Relaxed point defects in In3Ga3Ag2O12Au4 (C2/m)

Each is one defect in a periodic cell, named by the atoms that it adds and removes. Nearby atoms may have rearranged, and its site needn't be the most stable one. Unless it was free, the lattice is the bulk crystal's, which may come from another functional.

In in place of one Au atom (Ag8Au15Ga12In13O48, charge +1, atomic moments summing to 0.9 μB), loosely relaxed in r2SCAN:
96
Lattice="5.4451 -9.4231 -0.0024 5.4451 9.4231 -0.0024 -0.0054 0 12.4883" pbc="T T T"
In 2.728 -4.714 0.008
In 5.449 -3.151 0
In 2.728 -1.564 0.005
In 8.17 -1.567 0.012
In 0.004 -0.005 0.005
In 5.451 -0.001 0.005
In 8.174 1.559 0.007
In 5.452 3.148 0.001
In 5.448 6.271 0.004
O 4.537 -4.727 1.102
O 1.812 0.018 1.105
O 7.246 -0.002 1.126
O 1.827 3.125 1.075
O 4.508 4.706 1.103
O 4.571 -7.82 1.161
O 7.275 -3.163 1.163
O 1.826 -3.127 1.175
O 4.552 -1.585 1.177
O 4.519 1.588 1.16
O 7.269 3.121 1.174
O 4.546 7.84 1.178
Au 4.622 -7.774 3.207
Ag 4.504 -4.694 3.214
Au 7.267 -3.214 3.209
Au 1.825 -3.117 3.22
Au 4.561 -1.584 3.22
Ag 1.805 -0.044 3.216
Ag 7.236 -0.011 3.223
Au 4.474 1.629 3.208
In 1.87 2.959 3.188
Au 7.265 3.104 3.218
Ag 4.542 4.742 3.213
Au 4.536 7.84 3.22
O 4.564 -7.81 5.256
O 4.502 -4.705 5.337
O 1.826 -3.105 5.267
O 7.268 -3.132 5.257
O 4.551 -1.591 5.266
O 1.78 0.008 5.336
O 7.222 0.003 5.329
O 4.534 1.609 5.259
O 1.823 3.122 5.319
O 7.27 3.113 5.262
O 4.502 4.716 5.335
O 4.543 7.832 5.264
Ga 2.719 -4.702 6.245
Ga 5.437 -3.156 6.248
Ga 8.16 -1.546 6.24
Ga 5.444 0.004 6.248
Ga 10.882 0.002 6.244
Ga 8.161 1.555 6.241
Ga 5.446 3.168 6.245
Ga 5.442 6.266 6.244
Ga 5.438 -6.251 6.269
Ga 8.165 -4.706 6.266
Ga 2.714 -1.548 6.25
Ga 2.715 1.555 6.279
O 6.367 -4.693 7.141
O 3.655 0.004 7.127
O 9.094 0.009 7.121
O 6.381 4.717 7.127
O 6.326 -7.839 7.213
O 3.612 -3.109 7.214
O 9.055 -3.112 7.204
O 6.34 -1.59 7.208
O 6.335 1.594 7.208
O 3.633 3.124 7.213
O 9.059 3.121 7.203
O 6.332 7.832 7.21
Au 6.323 -7.857 9.257
Ag 6.34 -4.679 9.254
Au 3.613 -3.123 9.277
Au 9.068 -3.102 9.263
Au 6.346 -1.582 9.276
Ag 3.651 -0.028 9.262
Ag 9.072 0.004 9.272
Au 6.343 1.579 9.275
Au 3.65 3.127 9.257
Au 9.047 3.123 9.263
Ag 6.364 4.717 9.272
Au 6.339 7.833 9.275
O 6.33 -7.864 11.298
O 3.622 -3.133 11.336
O 9.078 -3.112 11.318
O 6.351 -1.582 11.338
O 6.348 1.576 11.336
O 3.65 3.128 11.297
O 9.048 3.126 11.318
O 6.348 7.837 11.336
O 6.359 -4.69 11.355
O 3.658 -0.023 11.382
O 9.085 -0.003 11.406
O 6.37 4.711 11.401
In 5.441 -6.268 12.416
In 2.721 1.554 12.406
In 2.729 4.711 12.421
